Relaxed structures from a DFT study of an interstitial O2 molecule in amorphous In-Ga-Zn oxide (In:Ga:Zn = 1:3:2)

They can include metastable forms and reference structures, such as a clean host or a free molecule. Learned potentials proposed many of the starting structures, and made any amorphous part.

A periodic cell (Ga36In12O98Zn24, charge -2), relaxed in HSE06:
170
Lattice="12.9185 0 0 0 12.9185 0 0 0 12.9185" pbc="T T T"
Zn 6.034 1.338 0.198
Ga 10.316 4.888 0.282
O 2.141 5.15 0.299
O 10.627 11.929 0.278
O 2.414 2.372 0.372
Zn 4.713 8.876 0.367
O 4.615 10.878 0.42
O 6.955 12.502 0.457
O 6.564 3.091 0.599
Zn 7.471 6.478 0.644
O 1.25 7.878 0.834
Ga 10.992 1.785 0.864
O 11.349 3.605 1.141
O 0.522 10.783 1.115
O 4.421 0.606 1.232
O 11.403 8.187 1.221
In 2.627 11.339 1.232
O 8.571 9.969 1.278
In 8.816 12.27 1.341
O 5.604 5.636 1.367
O 9.153 5.693 1.382
Ga 12.082 11.946 1.423
O 12.437 0.823 1.458
Zn 1.317 1.603 1.811
Ga 5.575 12.196 1.771
O 9.619 1.258 1.943
Ga 5.646 3.949 1.992
Ga 12.867 7.428 2.051
O 4.568 8.344 2.222
Zn 10.248 9.375 2.223
In 2.245 4.739 2.319
O 7.327 7.553 2.262
O 2.008 12.872 2.473
O 12.873 5.733 2.65
Ga 5.554 6.923 2.683
O 0.921 3.235 2.79
O 4.011 3.486 2.758
Ga 12.206 4.044 2.768
Zn 7.263 9.419 2.8
O 2.545 10.168 2.944
O 11.479 10.867 2.896
O 6.616 0.498 2.951
O 5.884 10.826 2.99
Zn 8.972 6.616 3.094
Zn 2.814 8.177 3.185
O 8.764 11.591 3.318
O 6.814 3.756 3.42
Zn 0.585 10.333 3.436
O 2.987 6.242 3.453
O 0.523 8.37 3.519
O 9.86 8.231 3.734
Zn 10.045 1.815 3.842
Ga 6.879 1.972 3.955
Zn 4.225 10.338 4.036
O 10.992 3.592 4.058
Ga 10.339 11.586 4.193
Zn 7.061 11.891 4.195
Ga 2.334 12.685 4.243
Ga 3.764 2.705 4.427
O 5.953 6.401 4.386
O 11.079 0.255 4.589
O 8.833 5.469 4.719
O 2.395 1.512 4.801
O 7.337 9.223 4.831
O 0.776 11.826 4.83
O 3.945 12.073 4.785
O 8.424 1.851 4.891
Ga 7.047 4.985 4.887
Zn 0.027 7.366 5.05
O 3.886 8.693 4.976
O 5.389 2.029 5.095
Ga 9.099 8.908 5.247
Zn 3.159 5.729 5.333
Ga 10.44 4.786 5.399
O 3.035 3.862 5.649
O 9.982 10.522 5.634
Ga 12.531 0.024 5.71
In 5.767 8.102 5.777
O 11.708 6.077 5.876
O 6.784 12.336 6.013
Zn 4.844 0.229 6.055
O 1.512 6.65 6.176
O 12.651 8.917 6.327
O 12.634 1.688 6.388
O 6.306 4.376 6.411
Zn 8.104 0.864 6.513
In 1.818 2.376 6.675
O 4.221 6.704 6.7
O 9.462 8.007 6.803
In 2.762 8.207 6.77
O 10.358 3.903 7.024
O 2.327 10.247 7.015
Ga 5.556 2.841 7.089
O 6.931 6.996 7.115
O 9.799 0.341 7.246
O 4.081 1.686 7.238
Zn 0.325 5.494 7.214
O 5.504 9.644 7.295
Ga 0.541 10.252 7.281
O 12.347 11.781 7.309
Ga 6.452 11.195 7.436
In 10.903 2.014 7.642
In 11.396 7.895 7.593
In 10.146 11.259 7.588
O 6.942 1.786 7.793
O 1.792 0.647 7.869
O 0.883 3.806 7.922
In 5.503 5.833 8.034
O 4.898 12.177 8.001
Ga 8.278 7.578 8.144
O 8.092 11.036 8.258
Ga 3.478 0.454 8.587
O 5.071 3.929 8.607
Zn 10.5 5.072 8.569
In 3.884 10.354 8.595
O 12.151 6.327 8.689
O 10.693 9.542 8.651
Zn 0.256 0.055 8.8
O 3.039 8.427 8.896
O 9.1 6.205 9.091
O 0.36 9.513 9.053
O 12.2 1.648 9.301
O 9.357 2.255 9.38
Ga 7.623 1.667 9.478
Ga 0.213 3.219 9.526
O 7.733 8.4 9.694
O 2.885 11.902 9.666
O 3.51 1.984 9.767
O 5.446 6.821 9.888
O 11.442 4.073 9.989
Ga 1.648 8.563 10.044
Ga 11.748 10.208 10.021
Ga 8.468 11.491 10.016
O 10.303 11.65 10.029
Ga 4.907 3.161 10.229
O 7.419 0.05 10.281
O 5.229 10.156 10.261
Ga 6.02 8.508 10.38
O 12.838 11.843 10.484
O 6.718 2.853 10.657
Zn 12.662 5.746 10.659
Zn 8.282 6.729 10.733
Ga 10.338 2.832 10.781
O 2.617 1.882 10.874
O 0.984 4.125 10.886
O 1.174 7.061 10.975
Ga 1.715 11.552 10.996
O 1.852 9.782 11.447
Zn 11.192 12.674 11.421
O 4.152 4.2 11.503
O 11.781 9.153 11.541
O 7.781 10.696 11.485
O 4.98 0.699 11.573
Zn 4.985 6.008 11.634
In 5.842 11.711 11.557
O 7.069 5.615 11.847
O 10.928 1.575 11.955
Ga 2.376 3.698 12.006
O 9.281 3.81 12.022
Ga 7.426 3.84 12.064
O 11.345 6.039 12.159
O 9.097 7.831 12.188
O 3.852 7.429 12.279
O 6.413 8.422 12.294
Ga 10.898 7.799 12.412
Ga 3.38 0.956 12.534
Ga 2.169 6.858 12.54
O 2.172 12.484 12.473
Ga 8.031 9.282 12.576
Zn 0.417 9.366 12.751
